Relaxed point defects in ZnSnN2 (Pna21)

Each is one defect in a periodic cell, named by the atoms that it adds and removes. Nearby atoms may have rearranged, and its site needn't be the most stable one. Unless it was free, the lattice is the bulk crystal's, which may come from another functional.

One interstitial N atom (N33Sn16Zn16, charge -1), loosely relaxed in r2SCAN:
65
Lattice="-5.8469 -6.7331 5.4741 5.8469 -6.7331 5.4741 -5.8469 6.7331 5.4741" pbc="T T T"
Zn 2.289 -2.753 2.724
Zn -0.439 -0.819 2.737
N 2.461 -5.876 4.831
N -0.476 -4.196 4.831
N -3.356 -2.522 4.792
N -0.449 -0.804 4.787
N -3.366 0.867 4.811
Zn -5.31 -5.869 5.454
Zn 0.496 -5.874 5.459
Zn -2.432 -4.22 5.45
Zn 3.432 -4.186 5.459
Sn -5.28 -2.529 5.526
Sn 0.523 -2.502 5.473
Sn -2.39 -0.829 5.475
Zn -5.313 0.897 5.504
Zn -2.443 2.562 5.48
Sn -5.309 4.221 5.462
N -2.602 -8.098 7.288
N -5.351 -5.857 7.524
N 0.563 -5.819 7.499
N 3.439 -4.171 7.495
N -2.436 -4.077 7.498
N 0.48 -2.488 7.537
N -2.422 -0.847 7.545
N -5.369 0.863 7.54
N -2.452 2.43 7.513
N -5.46 4.186 7.53
N 0.516 -9.202 7.565
N 3.439 -7.544 7.575
N -5.33 -2.51 7.592
Zn -6.376 -0.825 8.118
Zn 2.459 -9.23 8.228
Sn 2.473 -5.834 8.218
Sn -6.352 -4.17 8.234
Sn -0.5 -4.188 8.197
Zn -3.389 -2.459 8.244
Zn -0.478 -0.816 8.22
Sn -3.438 0.799 8.238
Sn -6.398 2.509 8.237
Zn -0.225 -7.474 8.339
N -2.176 -7.163 8.305
Sn -3.48 -5.635 8.356
N -9.264 -2.571 10.133
N -3.414 -9.3 10.219
N -6.301 -0.79 10.186
N -9.234 0.852 10.21
N -0.46 -10.912 10.294
N -6.338 -4.155 10.308
N -0.486 -4.196 10.276
N -3.39 -2.473 10.29
N -0.449 -0.815 10.273
N -0.316 -7.546 10.378
N -3.478 -5.734 10.433
Sn -2.382 -7.527 10.646
Sn -8.272 -0.883 10.832
Zn -5.407 -5.842 11.003
Zn -2.421 -4.128 11
Sn -5.346 -2.455 10.96
Sn -2.379 -0.812 10.979
N -2.443 -7.562 12.84
N -5.421 -5.853 13.035
N -2.471 -4.176 13.025
Zn -3.39 -9.211 13.574
Sn -3.442 -5.911 13.585
Sn -6.379 -4.14 13.693

One interstitial N atom (N33Sn16Zn16, charge -2, atomic moments summing to 0.8 μB), loosely relaxed in r2SCAN:
65
Lattice="-5.8469 -6.7331 5.4741 5.8469 -6.7331 5.4741 -5.8469 6.7331 5.4741" pbc="T T T"
Zn -0.549 -0.838 2.561
N -0.494 -4.244 4.59
N -0.472 -0.733 4.555
N -3.402 -5.887 4.807
N 2.398 -5.827 4.832
N -3.385 -2.526 4.788
N -3.367 0.779 4.849
Sn 0.456 -2.494 5.2
Sn -5.313 4.217 5.222
Zn -5.348 0.848 5.419
Zn -5.363 -5.875 5.455
Zn 0.46 -5.82 5.454
Zn -2.379 -4.174 5.497
Zn 3.408 -4.2 5.486
Sn -5.308 -2.509 5.478
Zn -2.405 2.45 5.507
Sn -2.277 -0.943 5.588
N -0.794 -2.438 6.75
N -5.381 4.226 7.391
N 3.314 -7.566 7.514
N -5.385 -5.894 7.478
N 0.444 -5.81 7.511
N 3.432 -4.23 7.53
N -5.419 0.842 7.458
N 0.443 -9.237 7.557
N -2.434 -7.568 7.588
N -2.561 -4.266 7.564
N -5.392 -2.513 7.55
N -2.579 -0.756 7.639
N -2.459 2.537 7.55
Sn -6.421 2.547 8.014
Zn -3.444 -9.25 8.115
Zn 2.408 -9.238 8.223
Zn -0.48 -7.514 8.21
Sn -3.483 -5.925 8.247
Sn -6.331 -4.23 8.216
Sn -0.554 -4.072 8.159
Zn -3.423 -2.522 8.201
Zn -0.512 -0.904 8.19
Zn -6.307 -0.812 8.216
Sn -3.527 0.913 8.236
Sn 2.381 -5.877 8.254
N 0.78 -2.498 8.527
N -3.388 -9.265 10.233
N -0.481 -10.916 10.291
N -0.47 -7.582 10.25
N -3.437 -5.922 10.316
N -0.574 -4.27 10.313
N -6.298 -4.209 10.287
N -3.422 -2.514 10.254
N -6.29 -0.803 10.269
N -0.54 -0.748 10.298
N -9.063 -2.552 10.413
Sn -2.402 -7.582 10.948
Zn -5.383 -5.915 10.929
Zn -2.486 -4.211 10.917
Sn -2.462 -0.803 10.924
Sn -5.346 -2.51 10.96
Sn -8.22 -0.802 10.993
N -2.397 -7.553 13.017
N -5.413 -5.913 12.988
N -2.562 -4.197 12.965
Sn -3.469 -5.911 13.684
Sn -6.373 -4.212 13.697
Zn -3.164 -9.262 13.797
